Relaxed structures from a DFT study of Mo(NH)I2 adsorbed on Mo/N-terminated β-Mo2N(001)

They can include metastable forms and reference structures, such as a clean host or a free molecule. Learned potentials proposed many of the starting structures, and made any amorphous part.

A slab (HI2Mo73N37), relaxed in rev-vdW-DF2 with the first 72 atoms held:
113
Lattice="12.0037 0 0 -3.0009 9.0027 0 0 0 25" pbc="T T F"
Mo 1.511 1.5 6
Mo 7.512 1.5 6
Mo -1.49 4.501 6
Mo 4.511 4.501 6
Mo 1.51 7.502 6
Mo 7.512 7.502 6
N 0.01 0 6.094
N 6.012 0 6.094
N 3.011 3.001 6.094
N 9.013 3.001 6.094
N 0.01 6.002 6.094
N 6.012 6.002 6.094
Mo 4.511 1.5 6.188
Mo 10.513 1.5 6.188
Mo 1.511 4.501 6.188
Mo 7.512 4.501 6.188
Mo -1.49 7.502 6.188
Mo 4.511 7.502 6.188
Mo 3.011 0 7.997
Mo 9.013 0 7.997
Mo 0.01 3.001 7.997
Mo 6.012 3.001 7.997
Mo 3.011 6.002 7.997
Mo 9.013 6.002 7.997
N 1.511 1.5 8.091
N 7.512 1.5 8.091
N -1.49 4.501 8.091
N 4.511 4.501 8.091
N 1.51 7.502 8.091
N 7.512 7.502 8.091
Mo 0.01 0 8.185
Mo 6.012 0 8.185
Mo 3.011 3.001 8.185
Mo 9.013 3.001 8.185
Mo 0.01 6.002 8.185
Mo 6.012 6.002 8.185
Mo 4.511 1.5 9.993
Mo 10.513 1.5 9.993
Mo 1.511 4.501 9.993
Mo 7.512 4.501 9.993
Mo -1.49 7.502 9.993
Mo 4.511 7.502 9.993
N 3.011 0 10.088
N 9.013 0 10.088
N 0.01 3.001 10.088
N 6.012 3.001 10.088
N 3.011 6.002 10.088
N 9.013 6.002 10.088
Mo 1.511 1.5 10.182
Mo 7.512 1.5 10.182
Mo -1.49 4.501 10.182
Mo 4.511 4.501 10.182
Mo 1.51 7.502 10.182
Mo 7.512 7.502 10.182
Mo 0.01 0 11.99
Mo 6.012 0 11.99
Mo 3.011 3.001 11.99
Mo 9.013 3.001 11.99
Mo 0.01 6.002 11.99
Mo 6.012 6.002 11.99
N 4.511 1.5 12.084
N 10.513 1.5 12.084
N 1.511 4.501 12.084
N 7.512 4.501 12.084
N -1.49 7.502 12.084
N 4.511 7.502 12.084
Mo 3.011 0 12.178
Mo 9.013 0 12.178
Mo 0.01 3.001 12.178
Mo 6.012 3.001 12.178
Mo 3.011 6.002 12.178
Mo 9.013 6.002 12.178
Mo 1.507 1.475 13.878
N -0.002 6.009 14.04
Mo 1.573 7.45 14.042
N 3.02 8.996 14.034
N 11.988 0.013 14.068
N 2.998 2.99 14.09
N 9.003 3.02 14.07
N 6.002 5.986 14.076
Mo 7.485 1.507 14.171
Mo 4.515 4.463 14.205
Mo -1.52 4.558 14.186
Mo -1.532 7.499 14.247
Mo 7.518 7.475 14.156
Mo 10.475 1.466 14.257
Mo 4.535 1.55 14.251
Mo 7.514 4.502 14.284
Mo 1.528 4.553 14.263
Mo 4.494 7.507 14.275
Mo 3.049 0 15.928
N 1.475 1.527 15.872
Mo 9.026 0.017 15.989
Mo 0.097 3.065 16.046
Mo 3.005 6.022 15.995
Mo 9.032 6.056 16.042
Mo 5.977 0.105 16.08
Mo 5.97 2.969 16.058
Mo 9.077 2.981 16.057
Mo 3.01 3.115 16.135
Mo -0.075 6.045 16.073
Mo 5.986 6.033 16.064
Mo 8.934 8.955 16.108
N 1.544 7.486 16.186
N 7.566 1.519 16.301
N 10.487 4.515 16.333
N 4.541 4.559 16.382
N 7.455 7.495 16.361
N 1.526 3.099 17.667
Mo 1.769 1.018 17.792
H 1.481 3.767 18.445
I 5.013 1.423 18.477
I -1.412 7.209 18.469

A slab (HI2Mo73N37), relaxed in rev-vdW-DF2 with the first 72 atoms held:
113
Lattice="12.0037 0 0 -3.0009 9.0027 0 0 0 25" pbc="T T F"
Mo 1.511 1.5 6
Mo 7.512 1.5 6
Mo -1.49 4.501 6
Mo 4.511 4.501 6
Mo 1.51 7.502 6
Mo 7.512 7.502 6
N 0.01 0 6.094
N 6.012 0 6.094
N 3.011 3.001 6.094
N 9.013 3.001 6.094
N 0.01 6.002 6.094
N 6.012 6.002 6.094
Mo 4.511 1.5 6.188
Mo 10.513 1.5 6.188
Mo 1.511 4.501 6.188
Mo 7.512 4.501 6.188
Mo -1.49 7.502 6.188
Mo 4.511 7.502 6.188
Mo 3.011 0 7.997
Mo 9.013 0 7.997
Mo 0.01 3.001 7.997
Mo 6.012 3.001 7.997
Mo 3.011 6.002 7.997
Mo 9.013 6.002 7.997
N 1.511 1.5 8.091
N 7.512 1.5 8.091
N -1.49 4.501 8.091
N 4.511 4.501 8.091
N 1.51 7.502 8.091
N 7.512 7.502 8.091
Mo 0.01 0 8.185
Mo 6.012 0 8.185
Mo 3.011 3.001 8.185
Mo 9.013 3.001 8.185
Mo 0.01 6.002 8.185
Mo 6.012 6.002 8.185
Mo 4.511 1.5 9.993
Mo 10.513 1.5 9.993
Mo 1.511 4.501 9.993
Mo 7.512 4.501 9.993
Mo -1.49 7.502 9.993
Mo 4.511 7.502 9.993
N 3.011 0 10.088
N 9.013 0 10.088
N 0.01 3.001 10.088
N 6.012 3.001 10.088
N 3.011 6.002 10.088
N 9.013 6.002 10.088
Mo 1.511 1.5 10.182
Mo 7.512 1.5 10.182
Mo -1.49 4.501 10.182
Mo 4.511 4.501 10.182
Mo 1.51 7.502 10.182
Mo 7.512 7.502 10.182
Mo 0.01 0 11.99
Mo 6.012 0 11.99
Mo 3.011 3.001 11.99
Mo 9.013 3.001 11.99
Mo 0.01 6.002 11.99
Mo 6.012 6.002 11.99
N 4.511 1.5 12.084
N 10.513 1.5 12.084
N 1.511 4.501 12.084
N 7.512 4.501 12.084
N -1.49 7.502 12.084
N 4.511 7.502 12.084
Mo 3.011 0 12.178
Mo 9.013 0 12.178
Mo 0.01 3.001 12.178
Mo 6.012 3.001 12.178
Mo 3.011 6.002 12.178
Mo 9.013 6.002 12.178
N 3.019 2.986 14.044
N 8.977 3.032 14.021
Mo -1.496 4.51 14.023
N 0.024 5.979 14.043
N 6.015 6.013 14.069
Mo 1.527 7.43 14.146
N -2.993 8.994 14.075
N 3.015 8.996 14.05
Mo 1.511 1.47 14.177
Mo 7.515 1.522 14.16
Mo 4.613 1.598 14.186
Mo 10.503 1.565 14.195
Mo 4.527 4.473 14.151
Mo 7.539 7.491 14.2
Mo 1.538 4.508 14.264
Mo 7.488 4.489 14.268
Mo -1.52 7.46 14.257
Mo 4.468 7.481 14.261
Mo 3.179 0.084 16.005
Mo -0.002 2.944 15.969
Mo 9.012 2.914 16.045
Mo 5.988 2.981 16.004
Mo 3.017 5.987 15.997
Mo 5.938 8.98 16.009
Mo 5.981 0.004 16.06
Mo 11.673 0.047 16.126
Mo 3.018 2.976 16.064
N 10.517 4.417 16.058
Mo 5.957 5.992 16.059
Mo 9.137 6.019 16.123
Mo -0.167 6.124 16.16
N 1.488 1.426 16.288
N 7.481 1.49 16.285
N 4.493 4.478 16.294
N 1.582 7.425 16.295
N 7.374 7.41 16.372
Mo -1.483 8.187 17.459
N -1.467 6.266 17.858
I 4.462 1.499 18.25
I 10.543 1.641 18.248
H -1.501 5.672 18.695

A slab (HI2Mo73N37), relaxed in rev-vdW-DF2 with the first 72 atoms held:
113
Lattice="12.0037 0 0 -3.0009 9.0027 0 0 0 25" pbc="T T F"
Mo 1.511 1.5 6
Mo 7.512 1.5 6
Mo -1.49 4.501 6
Mo 4.511 4.501 6
Mo 1.51 7.502 6
Mo 7.512 7.502 6
N 0.01 0 6.094
N 6.012 0 6.094
N 3.011 3.001 6.094
N 9.013 3.001 6.094
N 0.01 6.002 6.094
N 6.012 6.002 6.094
Mo 4.511 1.5 6.189
Mo 10.513 1.5 6.189
Mo 1.511 4.501 6.189
Mo 7.512 4.501 6.189
Mo -1.49 7.502 6.189
Mo 4.511 7.502 6.189
Mo 3.011 0 7.997
Mo 9.013 0 7.997
Mo 0.01 3.001 7.997
Mo 6.012 3.001 7.997
Mo 3.011 6.002 7.997
Mo 9.013 6.002 7.997
N 1.511 1.5 8.091
N 7.512 1.5 8.091
N -1.49 4.501 8.091
N 4.511 4.501 8.091
N 1.51 7.502 8.091
N 7.512 7.502 8.091
Mo 0.01 0 8.185
Mo 6.012 0 8.185
Mo 3.011 3.001 8.185
Mo 9.013 3.001 8.185
Mo 0.01 6.002 8.185
Mo 6.012 6.002 8.185
Mo 4.511 1.5 9.993
Mo 10.513 1.5 9.993
Mo 1.511 4.501 9.993
Mo 7.512 4.501 9.993
Mo -1.49 7.502 9.993
Mo 4.511 7.502 9.993
N 3.011 0 10.088
N 9.013 0 10.088
N 0.01 3.001 10.088
N 6.012 3.001 10.088
N 3.011 6.002 10.088
N 9.013 6.002 10.088
Mo 1.511 1.5 10.182
Mo 7.512 1.5 10.182
Mo -1.49 4.501 10.182
Mo 4.511 4.501 10.182
Mo 1.51 7.502 10.182
Mo 7.512 7.502 10.182
Mo 0.01 0 11.99
Mo 6.012 0 11.99
Mo 3.011 3.001 11.99
Mo 9.013 3.001 11.99
Mo 0.01 6.002 11.99
Mo 6.012 6.002 11.99
N 4.511 1.5 12.084
N 10.513 1.5 12.084
N 1.511 4.501 12.084
N 7.512 4.501 12.084
N -1.49 7.502 12.084
N 4.511 7.502 12.084
Mo 3.011 0 12.178
Mo 9.013 0 12.178
Mo 0.01 3.001 12.178
Mo 6.012 3.001 12.178
Mo 3.011 6.002 12.178
Mo 9.013 6.002 12.178
Mo 10.474 4.528 13.944
N 11.989 0.013 14.036
Mo 1.55 1.471 14.042
N 3.014 2.993 14.03
N 9.006 3.001 14.047
N -0.009 6.005 14.06
N 6.011 5.999 14.077
N 3.012 8.991 14.079
Mo 10.427 1.422 14.231
Mo 7.537 1.506 14.199
Mo 1.573 4.532 14.223
Mo 4.489 4.487 14.197
Mo 1.513 7.452 14.19
Mo 7.489 7.516 14.181
Mo 4.492 1.505 14.275
Mo 7.515 4.487 14.282
Mo -1.497 7.522 14.255
Mo 4.525 7.515 14.283
Mo 3.009 0.016 15.958
Mo 6.005 3.001 15.993
Mo 0.043 3.057 16.029
N 10.455 4.51 15.987
Mo 3.002 5.987 16.026
Mo 9.062 6.03 15.981
Mo 5.998 8.99 15.998
Mo 8.995 8.973 16.028
Mo 5.99 0.03 16.063
Mo 8.991 2.928 16.099
Mo 0.115 6.044 16.106
Mo 6.042 5.981 16.068
N 1.523 1.43 16.157
Mo 2.942 3.111 16.179
N 4.547 4.509 16.341
N 7.477 1.478 16.373
N 1.571 7.543 16.353
N 7.482 7.512 16.351
Mo 0.645 4.044 18.003
N 2.435 3.418 18.148
I -1.206 6.424 18.544
I 10.228 2.536 18.756
H 3.049 3.578 18.958

A slab (HI2Mo73N37), relaxed in rev-vdW-DF2 with the first 72 atoms held:
113
Lattice="12.0037 0 0 -3.0009 9.0027 0 0 0 25" pbc="T T F"
Mo 1.511 1.5 6
Mo 7.512 1.5 6
Mo -1.49 4.501 6
Mo 4.511 4.501 6
Mo 1.51 7.502 6
Mo 7.512 7.502 6
N 0.01 0 6.094
N 6.012 0 6.094
N 3.011 3.001 6.094
N 9.013 3.001 6.094
N 0.01 6.002 6.094
N 6.012 6.002 6.094
Mo 4.511 1.5 6.189
Mo 10.513 1.5 6.189
Mo 1.511 4.501 6.189
Mo 7.512 4.501 6.189
Mo -1.49 7.502 6.189
Mo 4.511 7.502 6.189
Mo 3.011 0 7.997
Mo 9.013 0 7.997
Mo 0.01 3.001 7.997
Mo 6.012 3.001 7.997
Mo 3.011 6.002 7.997
Mo 9.013 6.002 7.997
N 1.511 1.5 8.091
N 7.512 1.5 8.091
N -1.49 4.501 8.091
N 4.511 4.501 8.091
N 1.51 7.502 8.091
N 7.512 7.502 8.091
Mo 0.01 0 8.185
Mo 6.012 0 8.185
Mo 3.011 3.001 8.185
Mo 9.013 3.001 8.185
Mo 0.01 6.002 8.185
Mo 6.012 6.002 8.185
Mo 4.511 1.5 9.993
Mo 10.513 1.5 9.993
Mo 1.511 4.501 9.993
Mo 7.512 4.501 9.993
Mo -1.49 7.502 9.993
Mo 4.511 7.502 9.993
N 3.011 0 10.088
N 9.013 0 10.088
N 0.01 3.001 10.088
N 6.012 3.001 10.088
N 3.011 6.002 10.088
N 9.013 6.002 10.088
Mo 1.511 1.5 10.182
Mo 7.512 1.5 10.182
Mo -1.49 4.501 10.182
Mo 4.511 4.501 10.182
Mo 1.51 7.502 10.182
Mo 7.512 7.502 10.182
Mo 0.01 0 11.99
Mo 6.012 0 11.99
Mo 3.011 3.001 11.99
Mo 9.013 3.001 11.99
Mo 0.01 6.002 11.99
Mo 6.012 6.002 11.99
N 4.511 1.5 12.084
N 10.513 1.5 12.084
N 1.511 4.501 12.084
N 7.512 4.501 12.084
N -1.49 7.502 12.084
N 4.511 7.502 12.084
Mo 3.011 0 12.178
Mo 9.013 0 12.178
Mo 0.01 3.001 12.178
Mo 6.012 3.001 12.178
Mo 3.011 6.002 12.178
Mo 9.013 6.002 12.178
Mo 7.449 1.568 13.956
N 3.009 3.004 14.049
N 9.012 3.001 14.043
N 6.02 6.004 14.047
N 3.013 8.998 14.033
Mo 1.495 1.494 14.12
N 0.027 5.98 14.072
N -2.986 8.978 14.06
Mo 10.573 1.56 14.223
Mo -1.47 4.442 14.203
Mo 1.565 4.532 14.249
Mo 4.533 4.526 14.177
Mo 4.446 7.421 14.231
Mo 1.551 7.465 14.171
Mo 7.535 7.48 14.162
Mo 4.52 1.515 14.25
Mo 7.524 4.516 14.299
Mo -1.496 7.467 14.254
Mo 8.94 0.075 15.916
Mo 3.06 2.999 16.041
Mo 6.002 2.986 15.966
Mo 3.012 5.975 16.005
Mo 9.084 5.976 16.011
Mo 0.042 8.944 15.961
Mo 2.937 8.983 16.027
Mo 0.023 0.077 16.128
N 7.445 1.508 16.066
Mo -0.031 2.858 16.088
Mo 9.019 3.024 16.117
Mo -0.008 5.99 16.061
Mo 5.978 6.038 16.133
N 1.694 1.467 16.228
N 4.519 4.504 16.329
N 7.66 7.397 16.328
N -1.431 4.45 16.369
N 1.522 7.442 16.362
N 11.489 1.433 17.634
Mo 7.024 8.999 17.868
H 0.138 1.516 18.431
I 8.725 2.322 18.941
I 5.754 6.669 18.955

A slab (HI2Mo73N37), relaxed in rev-vdW-DF2 with the first 72 atoms held:
113
Lattice="12.0037 0 0 -3.0009 9.0027 0 0 0 25" pbc="T T F"
Mo 1.511 1.5 6
Mo 7.512 1.5 6
Mo -1.49 4.501 6
Mo 4.511 4.501 6
Mo 1.51 7.502 6
Mo 7.512 7.502 6
N 0.01 0 6.094
N 6.012 0 6.094
N 3.011 3.001 6.094
N 9.013 3.001 6.094
N 0.01 6.002 6.094
N 6.012 6.002 6.094
Mo 4.511 1.5 6.189
Mo 10.513 1.5 6.189
Mo 1.511 4.501 6.189
Mo 7.512 4.501 6.189
Mo -1.49 7.502 6.189
Mo 4.511 7.502 6.189
Mo 3.011 0 7.997
Mo 9.013 0 7.997
Mo 0.01 3.001 7.997
Mo 6.012 3.001 7.997
Mo 3.011 6.002 7.997
Mo 9.013 6.002 7.997
N 1.511 1.5 8.091
N 7.512 1.5 8.091
N -1.49 4.501 8.091
N 4.511 4.501 8.091
N 1.51 7.502 8.091
N 7.512 7.502 8.091
Mo 0.01 0 8.185
Mo 6.012 0 8.185
Mo 3.011 3.001 8.185
Mo 9.013 3.001 8.185
Mo 0.01 6.002 8.185
Mo 6.012 6.002 8.185
Mo 4.511 1.5 9.993
Mo 10.513 1.5 9.993
Mo 1.511 4.501 9.993
Mo 7.512 4.501 9.993
Mo -1.49 7.502 9.993
Mo 4.511 7.502 9.993
N 3.011 0 10.088
N 9.013 0 10.088
N 0.01 3.001 10.088
N 6.012 3.001 10.088
N 3.011 6.002 10.088
N 9.013 6.002 10.088
Mo 1.511 1.5 10.182
Mo 7.512 1.5 10.182
Mo -1.49 4.501 10.182
Mo 4.511 4.501 10.182
Mo 1.51 7.502 10.182
Mo 7.512 7.502 10.182
Mo 0.01 0 11.99
Mo 6.012 0 11.99
Mo 3.011 3.001 11.99
Mo 9.013 3.001 11.99
Mo 0.01 6.002 11.99
Mo 6.012 6.002 11.99
N 4.511 1.5 12.084
N 10.513 1.5 12.084
N 1.511 4.501 12.084
N 7.512 4.501 12.084
N -1.49 7.502 12.084
N 4.511 7.502 12.084
Mo 3.011 0 12.178
Mo 9.013 0 12.178
Mo 0.01 3.001 12.178
Mo 6.012 3.001 12.178
Mo 3.011 6.002 12.178
Mo 9.013 6.002 12.178
Mo 7.444 1.57 13.926
N 6.017 -0.001 14.045
N 3.016 3.006 14.044
N 9.013 2.995 14.044
Mo 1.506 1.502 14.101
N 0.03 5.978 14.072
N 6.026 6.007 14.069
N -2.982 8.972 14.066
Mo 10.579 1.56 14.228
Mo -1.476 4.448 14.198
Mo 4.508 4.525 14.177
Mo 4.432 7.41 14.212
Mo 1.556 7.475 14.177
Mo 7.556 7.476 14.196
Mo 4.529 1.498 14.257
Mo 1.547 4.512 14.253
Mo 7.528 4.515 14.282
Mo -1.49 7.464 14.261
Mo 8.948 0.11 15.868
N 7.433 1.519 16.023
Mo 3.073 2.963 16.037
Mo 6.017 3.004 15.957
Mo 3.062 6.006 16.022
Mo 9.064 5.976 16.038
Mo 0.035 8.961 15.964
Mo 0.003 0.046 16.14
Mo -0.038 2.845 16.071
Mo 9.023 3.04 16.112
Mo -0.023 5.973 16.06
Mo 5.981 6.04 16.093
Mo 2.965 8.894 16.074
N 1.651 1.462 16.198
N 4.518 4.478 16.326
N 1.467 7.423 16.335
N -1.443 4.452 16.37
N 7.636 7.369 16.467
N 11.476 1.397 17.641
Mo 9.953 0.04 17.847
I 4.323 7.463 18.384
H 0.098 1.482 18.458
I 8.71 2.385 18.934

A slab (HI2Mo73N37), relaxed in rev-vdW-DF2 with the first 72 atoms held:
113
Lattice="12.0037 0 0 -3.0009 9.0027 0 0 0 25" pbc="T T F"
Mo 1.511 1.5 6
Mo 7.512 1.5 6
Mo -1.49 4.501 6
Mo 4.511 4.501 6
Mo 1.51 7.502 6
Mo 7.512 7.502 6
N 0.01 0 6.094
N 6.012 0 6.094
N 3.011 3.001 6.094
N 9.013 3.001 6.094
N 0.01 6.002 6.094
N 6.012 6.002 6.094
Mo 4.511 1.5 6.188
Mo 10.513 1.5 6.188
Mo 1.511 4.501 6.188
Mo 7.512 4.501 6.188
Mo -1.49 7.502 6.188
Mo 4.511 7.502 6.188
Mo 3.011 0 7.997
Mo 9.013 0 7.997
Mo 0.01 3.001 7.997
Mo 6.012 3.001 7.997
Mo 3.011 6.002 7.997
Mo 9.013 6.002 7.997
N 1.511 1.5 8.091
N 7.512 1.5 8.091
N -1.49 4.501 8.091
N 4.511 4.501 8.091
N 1.51 7.502 8.091
N 7.512 7.502 8.091
Mo 0.01 0 8.185
Mo 6.012 0 8.185
Mo 3.011 3.001 8.185
Mo 9.013 3.001 8.185
Mo 0.01 6.002 8.185
Mo 6.012 6.002 8.185
Mo 4.511 1.5 9.993
Mo 10.513 1.5 9.993
Mo 1.511 4.501 9.993
Mo 7.512 4.501 9.993
Mo -1.49 7.502 9.993
Mo 4.511 7.502 9.993
N 3.011 0 10.088
N 9.013 0 10.088
N 0.01 3.001 10.088
N 6.012 3.001 10.088
N 3.011 6.002 10.088
N 9.013 6.002 10.088
Mo 1.511 1.5 10.182
Mo 7.512 1.5 10.182
Mo -1.49 4.501 10.182
Mo 4.511 4.501 10.182
Mo 1.51 7.502 10.182
Mo 7.512 7.502 10.182
Mo 0.01 0 11.99
Mo 6.012 0 11.99
Mo 3.011 3.001 11.99
Mo 9.013 3.001 11.99
Mo 0.01 6.002 11.99
Mo 6.012 6.002 11.99
N 4.511 1.5 12.084
N 10.513 1.5 12.084
N 1.511 4.501 12.084
N 7.512 4.501 12.084
N -1.49 7.502 12.084
N 4.511 7.502 12.084
Mo 3.011 0 12.178
Mo 9.013 0 12.178
Mo 0.01 3.001 12.178
Mo 6.012 3.001 12.178
Mo 3.011 6.002 12.178
Mo 9.013 6.002 12.178
Mo -1.49 4.474 13.864
N 0.003 0.001 14.044
N 3.022 2.985 14.042
Mo 1.569 1.431 14.092
Mo 7.506 1.47 14.147
N 8.995 3.007 14.066
Mo 4.521 4.503 14.137
N 0.002 5.979 14.093
N 6.004 6.015 14.05
N 2.998 8.985 14.072
Mo 7.489 4.477 14.248
Mo 1.489 7.475 14.194
Mo 7.476 7.528 14.179
Mo 4.485 1.48 14.263
Mo 10.455 1.476 14.253
Mo 1.54 4.549 14.254
Mo -1.486 7.533 14.266
Mo 4.523 7.499 14.288
N -1.491 4.517 15.864
Mo 3.027 0.02 15.998
Mo 9.055 0.062 16.043
Mo 0.075 3.026 15.99
Mo 2.949 3.031 16.03
Mo 6.048 3.062 16.013
Mo 3.012 6.019 15.998
Mo 9.131 6.071 16.015
Mo 11.954 0.078 16.072
Mo 8.91 2.97 16.103
Mo 6.086 5.925 16.101
Mo 0.024 6.094 16.141
Mo 2.983 8.995 16.058
N 1.549 1.468 16.28
N 7.455 1.469 16.319
N 4.453 4.516 16.25
N 7.503 7.514 16.296
N 1.541 7.533 16.409
N -1.475 6.065 17.681
Mo 10.652 3.986 17.805
I 10.563 1.189 18.479
I 6.841 4.377 18.452
H -1.539 6.737 18.454
